Relaxed structures from a DFT study of these cases:
- the reaction O-H* + HfCp(NMe2)3 → O-Hf(C5H5)(NMe2)2* + HNMe2 (HfCp(NMe2)3 = (cyclopentadienyl)tris(dimethylamido)hafnium) at a full inhibitor layer of butanethiol (bound by BuSH + OH* → C4H9S* + H2O; 3.3 per nm²), less one molecule per cell, on amorphous HfO2 with 6.7 OH per nm²
- (cyclopentadienyl)tris(dimethylamido)hafnium adsorbed on a full inhibitor layer of butanethiol (bound by BuSH + OH* → C4H9S* + H2O; 3.3 per nm²), less one molecule per cell, on amorphous HfO2 with 6.7 OH per nm²
- the reaction [C4H9S]* + HfCp(NMe2)3 → NMe2* + [C4H9S]Hf(C5H5)(NMe2)2 (HfCp(NMe2)3 = (cyclopentadienyl)tris(dimethylamido)hafnium) at a full inhibitor layer of butanethiol (bound by BuSH + OH* → C4H9S* + H2O; 3.3 per nm²), less one molecule per cell, on amorphous HfO2 with 6.7 OH per nm²
- the reaction [C4H9S]* + HfCp(NMe2)3 → NMe2* + [C4H9S]Hf(C5H5)(NMe2)2 (HfCp(NMe2)3 = (cyclopentadienyl)tris(dimethylamido)hafnium) at a full inhibitor layer of butanethiol (bound by BuSH + OH* → C4H9S* + H2O; 3.3 per nm²) on amorphous HfO2 with 6.7 OH per nm²
- (cyclopentadienyl)tris(dimethylamido)hafnium adsorbed on a full inhibitor layer of butanethiol (bound by BuSH + OH* → C4H9S* + H2O; 3.3 per nm²) on amorphous HfO2 with 6.7 OH per nm²
- the reaction O-H* + HfCp(NMe2)3 → O-Hf(C5H5)(NMe2)2* + HNMe2 (HfCp(NMe2)3 = (cyclopentadienyl)tris(dimethylamido)hafnium) at a full inhibitor layer of butanethiol (bound by BuSH + OH* → C4H9S* + H2O; 3.3 per nm²) on amorphous HfO2 with 6.7 OH per nm²

They can include metastable forms and reference structures, such as a clean host or a free molecule. Learned potentials proposed many of the starting structures, and made any amorphous part.

A slab (C27H69Hf29N3O59S4), relaxed in r2SCAN+rVV10 with the first 49 atoms held:
191
Lattice="11.0452 0 0 -0.3012 10.8186 0 0 0 35" pbc="T T F"
H 3.936 6.808 6
O 4.147 7.473 6.655
H 0.503 1.544 7.021
H 2.618 3.776 7.005
O 1.034 0.885 7.479
O 1.971 3.436 7.627
H 6.892 8.544 7.691
O 1.544 9.102 7.869
O 9.528 8.735 8.066
Hf 3.057 7.979 8.209
H 4.377 10.627 8.22
O 2.018 6.307 8.3
O 4.565 9.685 8.311
O 6.901 8.257 8.61
Hf -0.088 9.996 8.559
O 10.165 4.413 8.75
Hf 2.333 1.742 8.914
O 4.261 1.958 8.916
Hf 1.026 4.792 8.981
H 6.879 6.044 8.958
O 9.872 0.572 9.287
O 6.962 5.309 9.578
O 7.571 2.533 9.751
Hf 8.725 8.243 9.782
O 1.72 0.124 9.932
Hf 5.617 9.168 10.042
O 1.548 3.061 10.13
Hf 8.717 4.309 10.109
O 3.958 7.954 10.117
Hf 5.618 2.347 10.356
O 9.403 6.454 10.389
O 10.53 9.066 10.431
O 5.564 0.263 10.567
Hf 8.797 1.012 10.78
O 7.66 9.826 10.836
O 0.983 5.385 10.872
O 5.046 4.194 10.951
O 6.887 7.56 10.973
O 9.74 2.813 11.216
Hf 6.206 5.764 11.69
O 1.466 8.172 11.661
Hf 0.733 10.249 11.7
Hf -0.152 6.857 11.828
Hf 0.517 3.438 11.92
O 7.726 4.499 11.956
O 4.279 2.079 12.061
O 6.846 1.814 12.203
Hf 3.387 7.977 12.179
O 5.192 9.052 12.168
O 9.966 0.187 12.262
O 1.005 1.496 12.353
O 4.179 6.151 12.359
O 10.274 5.033 12.603
O 2.803 10.182 12.591
Hf 5.134 0.317 12.68
Hf 7.377 8.716 12.737
Hf 4.024 3.962 12.802
O 9.395 8.12 12.797
O 2.042 4.133 13.181
O 6.82 6.871 13.399
O 6.661 10.45 13.544
Hf 7.378 3.184 13.6
O 5.775 4.392 13.613
O 0.426 9.894 13.711
O 0.398 6.843 13.903
Hf 10.774 1.07 13.989
O -0.028 3.14 14.233
O 8.836 1.794 14.285
O 3.041 8.063 14.268
O 3.789 2.772 14.534
O 4.421 0.161 14.639
Hf 10.274 5.123 14.583
Hf 10.131 8.614 14.741
Hf 2.231 10.079 14.738
O 8.273 4.739 14.829
O 7.893 8.707 14.918
O 6.459 1.929 15.048
O 1.574 1.16 15.05
Hf 1.926 3.308 15.136
Hf 7.877 0.256 15.161
H 4.872 7.508 15.166
Hf 7.498 6.662 15.272
O 3.297 5.213 15.425
Hf 1.881 6.821 15.409
O 9.574 10.536 15.353
O 9.515 6.833 15.586
O 0.82 5.02 15.835
O 5.461 7.082 15.816
O 0.909 8.591 15.825
Hf 4.622 1.705 15.997
H 10.246 2.939 16.745
H 6.301 3.596 16.746
O 5.339 3.61 16.815
O 2.852 2.672 16.938
Hf 4.518 5.541 16.92
O 3 7.059 17.178
S 3.101 10.39 17.218
H 1.123 0.254 17.319
H 8.014 3.872 17.325
S 6.741 0.509 17.423
H 9.903 5.455 17.554
H 3.083 7.941 17.578
H 2.941 3.288 17.697
C 10.22 2.582 17.782
S 7.034 6.034 17.764
H 5.64 9.091 17.773
H -0.019 1.859 17.901
H 9.278 2.043 17.912
C 1.538 10.787 18.09
C 8.053 4.567 18.168
H 0.986 8.722 18.334
C 9.499 4.947 18.434
H 7.274 9.311 18.419
C 6.279 9.758 18.355
H 9.987 10.1 18.452
H 2.033 0.851 18.702
C 10.37 3.736 18.766
H 0.369 4.064 18.78
C 0.984 9.643 18.923
H 7.601 4.078 19.034
S 3.544 4.906 19.154
H 9.541 5.677 19.247
H 5.446 3.393 19.293
C 10.595 9.949 19.354
H 4.752 10.541 19.636
H 9.954 7.905 19.667
C 5.694 9.99 19.737
H 10.143 3.381 19.779
H 4.791 8.039 19.846
H 1.615 9.469 19.804
H 10.875 0.083 19.896
H 3.96 2.642 19.857
C 4.556 3.558 19.902
C 9.988 8.851 20.214
H 6.372 10.622 20.322
H 0.937 2.097 20.429
H 0.858 5.315 20.499
C 5.441 8.674 20.463
H 8.967 9.097 20.518
H 6.385 8.127 20.566
H 5.63 5.847 20.85
H 2.035 3.332 21.048
H 6.91 4.665 21.04
H 10.575 8.681 21.12
C 1.516 2.408 21.312
C 4.931 3.88 21.341
C 0.542 5.763 21.429
H 2.28 1.63 21.485
C 5.955 5.002 21.462
H 9.414 5.262 21.551
H 3.834 9.381 21.735
H 5.326 2.968 21.809
C 4.801 8.88 21.828
H 10.28 1.133 21.935
H 4.03 4.15 21.905
C 10.28 5.745 21.982
H 2.43 6.675 22.16
C 1.375 6.491 22.306
H 4.637 7.93 22.338
N 0.676 2.589 22.476
H 5.435 9.497 22.471
C 10.968 1.384 22.757
H 0.591 0.517 22.885
C 6.158 5.451 22.901
H 6.921 6.229 22.979
C 10.311 6.46 23.199
H 5.228 5.851 23.31
C 0.588 6.918 23.403
Hf 0.66 4.336 23.532
H 6.46 4.618 23.54
H 10.385 1.501 23.671
H 8.744 4.001 23.717
H 9.477 6.615 23.867
H 2.853 2.265 23.985
H 0.926 7.507 24.242
H 4.29 3.243 24.35
N 2.438 4.252 24.537
C 3.245 3.048 24.634
C 8.97 3.823 24.771
H 8.53 2.849 25.037
N 10.397 3.835 25.007
H 4.044 5.496 25.139
H 2.432 6.214 25.306
H 8.441 4.59 25.361
C 2.994 5.284 25.388
H 3.262 2.661 25.666
C 10.702 3.533 26.389
H 2.977 4.979 26.447
H 0.735 3.536 26.551
H 10.315 2.544 26.676
H 10.249 4.265 27.076

A slab (C27H69Hf29N3O59S4), relaxed in r2SCAN+rVV10 with the first 49 atoms held:
191
Lattice="11.0452 0 0 -0.3012 10.8186 0 0 0 35" pbc="T T F"
H 3.936 6.808 6
O 4.147 7.473 6.655
H 0.503 1.544 7.021
H 2.618 3.776 7.005
O 1.034 0.885 7.479
O 1.971 3.436 7.627
H 6.892 8.544 7.691
O 1.544 9.102 7.87
O 9.528 8.735 8.066
Hf 3.057 7.979 8.209
H 4.377 10.627 8.22
O 2.018 6.307 8.3
O 4.565 9.685 8.311
O 6.901 8.257 8.61
Hf -0.088 9.996 8.559
O 10.165 4.413 8.75
Hf 2.333 1.742 8.914
O 4.261 1.958 8.916
Hf 1.026 4.792 8.981
H 6.879 6.044 8.958
O 9.872 0.572 9.287
O 6.962 5.309 9.578
O 7.571 2.533 9.751
Hf 8.725 8.243 9.782
O 1.72 0.124 9.932
Hf 5.617 9.168 10.042
O 1.548 3.061 10.13
Hf 8.717 4.309 10.109
O 3.958 7.954 10.117
Hf 5.618 2.347 10.356
O 9.403 6.454 10.389
O 10.53 9.066 10.431
O 5.564 0.263 10.567
Hf 8.797 1.012 10.78
O 7.66 9.826 10.836
O 0.983 5.385 10.872
O 5.046 4.194 10.951
O 6.887 7.56 10.973
O 9.74 2.813 11.216
Hf 6.206 5.764 11.69
O 1.466 8.172 11.661
Hf 0.733 10.249 11.7
Hf -0.152 6.857 11.828
Hf 0.517 3.438 11.92
O 7.726 4.499 11.956
O 4.279 2.079 12.061
O 6.846 1.814 12.203
Hf 3.387 7.977 12.179
O 5.192 9.052 12.168
O 9.962 0.189 12.264
O 1.002 1.499 12.358
O 4.178 6.15 12.358
O 10.278 5.031 12.604
O 2.801 10.186 12.589
Hf 5.126 0.315 12.683
Hf 7.375 8.718 12.737
Hf 4.024 3.962 12.804
O 9.396 8.117 12.797
O 2.039 4.134 13.184
O 6.818 6.872 13.397
O 6.656 10.449 13.547
Hf 7.379 3.182 13.596
O 5.775 4.39 13.617
O 0.423 9.899 13.71
O 0.404 6.839 13.9
Hf 10.772 1.071 13.994
O 8.834 1.795 14.294
O -0.03 3.141 14.254
O 3.048 8.069 14.266
O 3.786 2.763 14.531
O 4.418 0.147 14.649
Hf 10.284 5.125 14.586
Hf 10.132 8.612 14.736
Hf 2.221 10.08 14.746
O 8.283 4.744 14.804
O 7.898 8.705 14.914
O 6.457 1.925 15.048
O 1.569 1.164 15.059
Hf 1.929 3.316 15.138
Hf 7.872 0.255 15.165
H 4.899 7.54 15.198
Hf 7.512 6.659 15.264
O 3.309 5.218 15.413
Hf 1.896 6.814 15.403
O 9.573 10.534 15.355
O 9.525 6.832 15.595
O 0.823 5.019 15.848
O 5.489 7.099 15.837
O 0.919 8.589 15.807
Hf 4.62 1.702 15.997
H 6.301 3.574 16.714
O 5.342 3.597 16.806
O 2.865 2.707 16.939
Hf 4.547 5.537 16.91
H 8.15 3.86 17.065
O 3.014 7.062 17.165
S 3.056 10.448 17.24
S 6.733 0.476 17.433
H 1.269 0.763 17.477
H 3.071 7.928 17.598
H 2.944 3.292 17.72
S 7.092 5.928 17.723
H 5.556 9.069 17.671
H 10.301 2.82 17.889
H 0.577 9.085 17.933
C 8.007 4.367 18.026
H 9.971 5.261 18.083
C 1.863 0.159 18.164
H 7.233 9.18 18.221
C 6.255 9.665 18.259
H 9.892 10.769 18.413
H 7.374 3.739 18.656
C 9.356 4.583 18.685
C 0.746 9.823 18.718
C 10.079 3.252 18.876
H 2.214 0.813 18.965
H 5.092 3.055 19.184
H 0.983 4.137 19.222
S 3.641 5.001 19.174
H 9.467 8.371 19.159
C 10.443 10.313 19.244
H 9.404 2.539 19.367
H 1.308 9.322 19.514
C 0.314 3.407 19.68
H 9.212 5.07 19.655
C 5.778 9.791 19.695
H 4.791 10.267 19.707
H 0.854 2.461 19.756
H 5.063 7.754 19.795
C 9.615 9.196 19.865
H 10.895 0.291 19.982
C 4.645 3.682 19.96
H 8.631 9.555 20.173
H 6.342 4.949 20.332
H 6.71 7.963 20.334
H 6.453 10.451 20.252
C 5.715 8.423 20.369
H 3.945 3.061 20.527
H 7.015 2.523 20.625
H 0.102 3.756 20.694
H 1.547 7.372 20.673
H 10.104 8.788 20.754
C 5.726 4.228 20.882
H 10.106 6.574 21.3
C 6.607 3.119 21.451
C 1.264 6.77 21.524
H 0.884 9.883 21.528
H 2.586 10.38 21.565
H 8.392 4.322 21.716
H 5.258 4.79 21.698
C -0.04 6.331 21.844
C 5.227 8.494 21.809
H 4.177 8.794 21.863
H 5.991 2.432 22.042
C 1.654 10.339 22.154
H 1.645 0.562 22.338
C 7.748 3.661 22.302
H 5.321 7.524 22.303
H 8.138 8.206 22.407
H 5.811 9.215 22.388
C 2.151 6.243 22.496
H 3.219 6.399 22.518
H 8.373 2.857 22.697
H 9.115 10.432 22.732
C 0.037 5.534 23.01
H 7.366 4.237 23.149
C 1.393 5.477 23.41
H 8.74 6.847 23.374
C 8.59 7.926 23.373
N 1.804 9.608 23.393
H 10.256 5.058 23.516
N 9.829 8.638 23.608
Hf 0.697 7.918 23.717
C 9.558 10.065 23.673
H 3.749 10.334 23.818
H 10.473 10.628 23.863
H 7.847 8.158 24.15
H 1.774 4.956 24.274
C 2.749 10.261 24.273
H 2.729 0.469 24.507
H 8.842 10.296 24.476
H 2.839 9.715 25.212
H 2.979 6.96 25.402
N 1.017 7.661 25.711
C 2.251 7.094 26.208
H 10.195 8.317 26.397
H 2.096 6.113 26.687
C 0.074 7.889 26.786
H 2.717 7.75 26.958
H -0.176 6.954 27.312
H 0.484 8.58 27.537

A slab (C27H69Hf29N3O59S4), relaxed in r2SCAN+rVV10 with the first 49 atoms held:
191
Lattice="11.0452 0 0 -0.3012 10.8186 0 0 0 35" pbc="T T F"
H 3.936 6.808 6
O 4.147 7.473 6.655
H 0.503 1.544 7.021
H 2.618 3.776 7.005
O 1.034 0.885 7.479
O 1.971 3.436 7.627
H 6.892 8.544 7.691
O 1.544 9.102 7.869
O 9.528 8.735 8.066
Hf 3.057 7.979 8.209
H 4.377 10.627 8.22
O 2.018 6.307 8.3
O 4.565 9.685 8.311
O 6.901 8.257 8.61
Hf -0.088 9.996 8.559
O 10.165 4.413 8.75
Hf 2.333 1.742 8.914
O 4.261 1.958 8.916
Hf 1.026 4.792 8.981
H 6.879 6.044 8.958
O 9.872 0.572 9.287
O 6.962 5.309 9.578
O 7.571 2.533 9.751
Hf 8.725 8.243 9.782
O 1.72 0.124 9.932
Hf 5.617 9.168 10.042
O 1.548 3.061 10.13
Hf 8.717 4.309 10.109
O 3.958 7.954 10.117
Hf 5.618 2.347 10.356
O 9.403 6.454 10.389
O 10.53 9.066 10.431
O 5.564 0.263 10.567
Hf 8.797 1.012 10.78
O 7.66 9.826 10.836
O 0.983 5.385 10.872
O 5.046 4.194 10.951
O 6.887 7.56 10.973
O 9.74 2.813 11.216
Hf 6.206 5.764 11.69
O 1.466 8.172 11.661
Hf 0.733 10.249 11.7
Hf -0.152 6.857 11.828
Hf 0.517 3.438 11.92
O 7.726 4.499 11.956
O 4.279 2.079 12.061
O 6.846 1.814 12.203
Hf 3.387 7.977 12.179
O 5.192 9.052 12.168
O 9.966 0.186 12.262
O 1.006 1.498 12.357
O 4.181 6.152 12.363
O 10.275 5.032 12.605
O 2.802 10.184 12.59
Hf 5.134 0.317 12.68
Hf 7.379 8.716 12.736
Hf 4.023 3.962 12.803
O 9.396 8.119 12.798
O 2.04 4.131 13.183
O 6.823 6.87 13.399
O 6.663 10.449 13.543
Hf 7.379 3.183 13.599
O 5.775 4.391 13.615
O 0.424 9.893 13.711
O 0.399 6.844 13.903
Hf 10.774 1.071 13.992
O -0.029 3.14 14.241
O 8.836 1.793 14.287
O 3.04 8.063 14.266
O 3.786 2.77 14.533
O 4.421 0.16 14.639
Hf 10.276 5.123 14.584
Hf 10.133 8.615 14.744
Hf 2.227 10.084 14.737
O 8.275 4.739 14.831
O 7.896 8.707 14.916
O 6.459 1.925 15.043
O 1.571 1.159 15.055
Hf 1.926 3.308 15.139
Hf 7.878 0.253 15.161
H 4.88 7.525 15.164
Hf 7.504 6.664 15.271
O 3.298 5.211 15.416
Hf 1.881 6.825 15.408
O 9.575 10.537 15.354
O 9.519 6.833 15.586
O 0.823 5.022 15.838
O 5.468 7.093 15.811
O 0.91 8.592 15.832
Hf 4.625 1.706 15.994
H 6.31 3.595 16.735
H 10.311 2.896 16.798
O 5.348 3.615 16.804
O 2.857 2.668 16.942
Hf 4.529 5.545 16.899
O 3.012 7.058 17.169
S 3.124 10.381 17.192
S 6.738 0.522 17.421
H 8.006 3.863 17.378
H 9.909 5.441 17.512
H 0.791 10.806 17.523
H 3.113 7.945 17.553
H 2.957 3.291 17.696
C 10.251 2.581 17.848
S 7.04 6.045 17.765
H 5.567 9.144 17.846
H 0.004 1.855 18.016
H 9.299 2.059 17.974
C 8.065 4.589 18.194
C 1.631 10.678 18.208
C 9.518 4.971 18.418
C 6.227 9.81 18.405
H 9.782 10.253 18.421
H 7.206 9.336 18.493
H 1.293 8.596 18.631
H 2.086 0.804 18.735
C 10.39 3.773 18.79
H 0.39 4.102 18.792
H 9.827 8.535 18.838
H 7.633 4.133 19.088
S 3.568 4.913 19.132
H 9.575 5.736 19.199
C 1.389 9.537 19.184
H 5.528 3.483 19.311
C 9.88 9.548 19.251
H 4.716 10.705 19.628
H 10.163 3.458 19.815
H 2.263 9.434 19.839
C 5.64 10.13 19.767
H 4.071 2.676 19.874
C 4.626 3.618 19.909
H 9.014 9.686 19.904
H 4.654 8.231 19.999
C 0.132 9.744 20.029
H 0.781 5.589 20.239
H 6.333 10.775 20.322
H 0.962 2.298 20.452
H 0.154 10.747 20.47
C 5.337 8.872 20.573
H 6.258 8.292 20.705
H 5.504 5.985 20.801
H 0.156 9.039 20.865
H 2.099 3.547 20.963
H 6.88 4.956 21.153
C 0.707 6.162 21.15
C 1.519 2.691 21.317
C 4.962 3.985 21.348
C 5.863 5.207 21.481
H 2.228 1.903 21.626
H 9.559 6.235 21.556
H 2.839 6.611 21.572
H 5.433 3.118 21.829
C 10.565 6.505 21.845
H 3.782 9.746 21.807
H 10.164 1.689 21.878
H 4.032 4.171 21.898
C 1.801 6.707 21.86
C 4.721 9.198 21.928
N 0.636 3.069 22.399
H 4.507 8.295 22.501
H 5.395 9.82 22.524
C 10.789 1.981 22.739
C 5.887 5.742 22.906
H 0.304 1.082 23.042
H 6.523 6.626 23
C -0.115 7.263 22.983
C 1.293 7.387 22.992
H 4.877 6.017 23.22
Hf 0.791 4.876 23.334
H 10.131 2.267 23.56
H 6.252 4.99 23.609
H 8.776 5.582 23.704
H 10.254 7.663 23.724
H 1.879 7.919 23.727
H 2.86 2.603 23.833
H 4.288 3.493 24.399
N 2.462 4.562 24.474
C 3.213 3.327 24.568
H 8.308 4.223 24.73
N 10.368 4.67 24.733
C 8.987 5.087 24.651
H 3.988 5.772 25.322
H 2.346 6.434 25.435
C 2.929 5.511 25.465
H 8.718 5.779 25.466
H 3.113 2.875 25.568
C 10.605 3.981 25.989
H 9.967 3.087 26.078
H 0.6 3.663 26.067
H 2.834 5.098 26.482
H 10.376 4.626 26.852

A slab (C16H46Hf28O59S4), relaxed in r2SCAN+rVV10 with the first 49 atoms held:
153
Lattice="11.0452 0 0 -0.3012 10.8186 0 0 0 30" pbc="T T F"
H 3.936 6.808 6
O 4.147 7.473 6.655
H 0.503 1.544 7.021
H 2.618 3.776 7.005
O 1.034 0.885 7.479
O 1.971 3.436 7.627
H 6.892 8.544 7.691
O 1.544 9.102 7.87
O 9.528 8.735 8.066
Hf 3.057 7.979 8.209
H 4.377 10.627 8.22
O 2.018 6.307 8.3
O 4.565 9.685 8.312
O 6.901 8.257 8.61
Hf -0.088 9.996 8.559
O 10.165 4.413 8.75
Hf 2.333 1.742 8.914
O 4.261 1.958 8.916
Hf 1.026 4.792 8.981
H 6.879 6.044 8.958
O 9.872 0.572 9.287
O 6.962 5.309 9.578
O 7.571 2.533 9.751
Hf 8.725 8.243 9.782
O 1.72 0.124 9.932
Hf 5.617 9.168 10.042
O 1.548 3.061 10.13
Hf 8.717 4.309 10.109
O 3.958 7.954 10.117
Hf 5.618 2.347 10.356
O 9.403 6.454 10.389
O 10.53 9.066 10.431
O 5.564 0.263 10.567
Hf 8.797 1.012 10.78
O 7.66 9.826 10.836
O 0.983 5.385 10.872
O 5.046 4.194 10.951
O 6.887 7.56 10.973
O 9.74 2.813 11.216
Hf 6.206 5.764 11.69
O 1.466 8.172 11.661
Hf 0.733 10.249 11.7
Hf -0.152 6.857 11.828
Hf 0.517 3.438 11.92
O 7.726 4.499 11.956
O 4.279 2.079 12.061
O 6.846 1.814 12.203
Hf 3.387 7.977 12.179
O 5.192 9.052 12.168
O 9.964 0.187 12.262
O 1.006 1.496 12.355
O 4.179 6.151 12.358
O 10.275 5.034 12.603
O 2.802 10.183 12.59
Hf 5.137 0.318 12.679
Hf 7.378 8.714 12.739
Hf 4.024 3.962 12.8
O 9.396 8.12 12.798
O 2.042 4.134 13.182
O 6.82 6.87 13.401
O 6.662 10.449 13.546
Hf 7.38 3.186 13.599
O 5.774 4.392 13.613
O 0.421 9.891 13.71
O 0.397 6.846 13.905
Hf 10.772 1.07 13.989
O -0.028 3.142 14.234
O 8.836 1.797 14.289
O 3.037 8.062 14.266
O 3.789 2.774 14.534
O 4.422 0.16 14.637
Hf 10.277 5.126 14.583
Hf 10.129 8.611 14.747
Hf 2.226 10.082 14.731
O 8.276 4.738 14.827
O 7.893 8.703 14.921
O 6.459 1.934 15.046
O 1.569 1.159 15.05
Hf 1.925 3.307 15.136
Hf 7.875 0.259 15.162
H 4.877 7.495 15.163
Hf 7.5 6.657 15.274
O 3.296 5.207 15.435
Hf 1.883 6.823 15.413
O 9.572 10.537 15.352
O 9.517 6.829 15.597
O 0.822 5.023 15.838
O 5.465 7.071 15.815
O 0.908 8.591 15.832
Hf 4.624 1.707 15.993
H 10.381 3.055 16.798
O 5.339 3.602 16.832
H 6.301 3.592 16.766
O 2.85 2.662 16.937
Hf 4.518 5.536 16.927
O 3.017 7.074 17.171
S 3.108 10.387 17.188
H 8.067 3.886 17.294
S 6.738 0.49 17.427
H 1.079 0.038 17.453
H 3.123 7.973 17.529
H 5.541 9.095 17.623
H 2.936 3.3 17.68
H 9.919 5.477 17.743
H 9.364 2.04 17.816
C 10.295 2.613 17.797
S 7.041 6.016 17.769
H 0.073 1.908 17.913
C 8.044 4.536 18.173
H 9.755 10.33 18.234
C 1.593 10.702 18.161
H 7.179 9.193 18.281
C 6.207 9.689 18.25
H 1.207 8.625 18.544
C 9.464 4.91 18.562
H 9.733 8.61 18.637
H 2.05 0.818 18.704
C 10.334 3.69 18.877
H 0.316 4.038 19.013
H 7.535 4.003 18.98
S 3.489 4.912 19.138
C 1.296 9.555 19.114
C 9.79 9.618 19.062
H 5.294 3.285 19.29
H 9.436 5.583 19.425
H 4.514 8.006 19.544
C 5.625 9.846 19.643
H 4.744 10.497 19.588
H 8.894 9.778 19.667
H 3.754 2.63 19.838
H 10.024 3.25 19.831
H 2.14 9.433 19.8
C 4.41 3.504 19.892
C 0.006 9.778 19.904
C 5.222 8.496 20.225
H 6.098 7.839 20.263
H 6.351 10.347 20.295
H 0.026 10.777 20.358
H -0.022 9.066 20.734
H 6.751 4.579 20.97
H 5.48 5.782 21.017
C 4.792 3.778 21.339
C 5.838 4.871 21.504
C 4.59 8.611 21.606
H 3.728 9.283 21.585
H 5.173 2.843 21.771
H 3.894 4.043 21.908
H 4.24 7.64 21.962
H 5.301 9.009 22.335
C 6.17 5.152 22.962
H 6.93 5.931 23.057
H 6.546 4.254 23.46
H 5.283 5.483 23.507

A slab (C16H46Hf28O59S4), relaxed in r2SCAN+rVV10 with the first 49 atoms held:
153
Lattice="11.0452 0 0 -0.3012 10.8186 0 0 0 30" pbc="T T F"
H 3.936 6.808 6
O 4.147 7.473 6.655
H 0.503 1.544 7.021
H 2.618 3.776 7.005
O 1.034 0.885 7.479
O 1.971 3.436 7.627
H 6.892 8.544 7.691
O 1.544 9.102 7.87
O 9.528 8.735 8.066
Hf 3.057 7.979 8.209
H 4.377 10.627 8.22
O 2.018 6.307 8.3
O 4.565 9.685 8.312
O 6.901 8.257 8.61
Hf -0.088 9.996 8.559
O 10.165 4.413 8.75
Hf 2.333 1.742 8.914
O 4.261 1.958 8.916
Hf 1.026 4.792 8.981
H 6.879 6.044 8.958
O 9.872 0.572 9.287
O 6.962 5.309 9.578
O 7.571 2.533 9.751
Hf 8.725 8.243 9.782
O 1.72 0.124 9.932
Hf 5.617 9.168 10.042
O 1.548 3.061 10.13
Hf 8.717 4.309 10.109
O 3.958 7.954 10.117
Hf 5.618 2.347 10.356
O 9.403 6.454 10.389
O 10.53 9.066 10.431
O 5.564 0.263 10.567
Hf 8.797 1.012 10.78
O 7.66 9.826 10.836
O 0.983 5.385 10.872
O 5.046 4.194 10.951
O 6.887 7.56 10.973
O 9.74 2.813 11.216
Hf 6.206 5.764 11.69
O 1.466 8.172 11.661
Hf 0.733 10.249 11.7
Hf -0.152 6.857 11.828
Hf 0.517 3.438 11.92
O 7.726 4.499 11.956
O 4.279 2.079 12.061
O 6.846 1.814 12.203
Hf 3.387 7.977 12.179
O 5.192 9.052 12.168
O 9.966 0.188 12.262
O 1.006 1.497 12.356
O 4.178 6.151 12.359
O 10.275 5.033 12.605
O 2.802 10.183 12.592
Hf 5.133 0.317 12.68
Hf 7.375 8.715 12.738
Hf 4.024 3.962 12.801
O 9.394 8.119 12.797
O 2.042 4.134 13.182
O 6.821 6.87 13.4
O 6.66 10.45 13.544
Hf 7.379 3.185 13.599
O 5.775 4.392 13.613
O 0.424 9.894 13.71
O 0.393 6.846 13.904
Hf 10.775 1.07 13.991
O -0.027 3.141 14.241
O 8.837 1.795 14.285
O 3.043 8.062 14.266
O 3.79 2.771 14.533
O 4.422 0.158 14.643
Hf 10.274 5.125 14.585
Hf 10.13 8.61 14.739
Hf 2.228 10.08 14.738
O 8.273 4.74 14.828
O 7.893 8.704 14.918
O 6.457 1.93 15.043
O 1.574 1.158 15.053
Hf 1.928 3.31 15.136
Hf 7.878 0.259 15.158
H 4.872 7.501 15.166
Hf 7.497 6.661 15.274
O 3.3 5.209 15.427
Hf 1.886 6.819 15.407
O 9.573 10.534 15.353
O 9.515 6.831 15.598
O 0.823 5.025 15.834
O 5.46 7.075 15.817
O 0.913 8.592 15.819
Hf 4.625 1.706 15.996
O 5.345 3.605 16.829
H 6.307 3.592 16.771
O 2.856 2.669 16.933
H 10.467 3.141 16.919
Hf 4.514 5.534 16.929
O 3.003 7.065 17.173
S 3.107 10.397 17.221
H 8.104 3.93 17.291
H 1.175 0.382 17.38
S 6.757 0.515 17.427
H 3.087 7.948 17.569
H 2.934 3.294 17.688
H 5.642 9.094 17.717
S 7.026 6.031 17.768
H 9.395 2.094 17.85
C 10.32 2.674 17.899
H 9.915 5.523 17.858
H 0.094 1.975 18.056
C 1.568 10.811 18.125
C 8.031 4.558 18.184
H 0.882 8.785 18.156
C 6.287 9.74 18.316
H 7.278 9.283 18.365
H 10.011 10.368 18.531
C 9.425 4.946 18.649
H 2.108 0.807 18.813
C 0.954 9.625 18.85
C 10.284 3.731 18.998
H 7.497 3.997 18.954
S 3.485 4.901 19.137
H 0.254 4.083 19.203
H 9.736 7.985 19.155
H 5.323 3.314 19.304
C 10.598 9.959 19.362
H 9.345 5.61 19.515
H 4.777 10.516 19.619
H 4.746 8.012 19.731
H 1.597 9.309 19.68
C 5.703 9.937 19.703
H 3.802 2.636 19.873
H 9.919 3.272 19.924
C 4.438 3.525 19.907
C 9.884 8.74 19.932
H 10.656 10.753 20.116
H 8.902 8.999 20.335
H 6.394 10.529 20.314
C 5.409 8.602 20.376
H 6.335 8.022 20.46
H 10.464 8.278 20.735
H 5.463 5.841 20.944
H 6.767 4.673 20.969
C 4.822 3.839 21.346
C 5.839 4.964 21.477
C 4.765 8.768 21.745
H 3.833 9.335 21.668
H 5.226 2.924 21.798
H 3.92 4.095 21.912
H 4.531 7.802 22.194
H 5.425 9.307 22.43
C 6.141 5.319 22.925
H 6.863 6.135 22.996
H 5.233 5.634 23.446
H 6.55 4.463 23.467
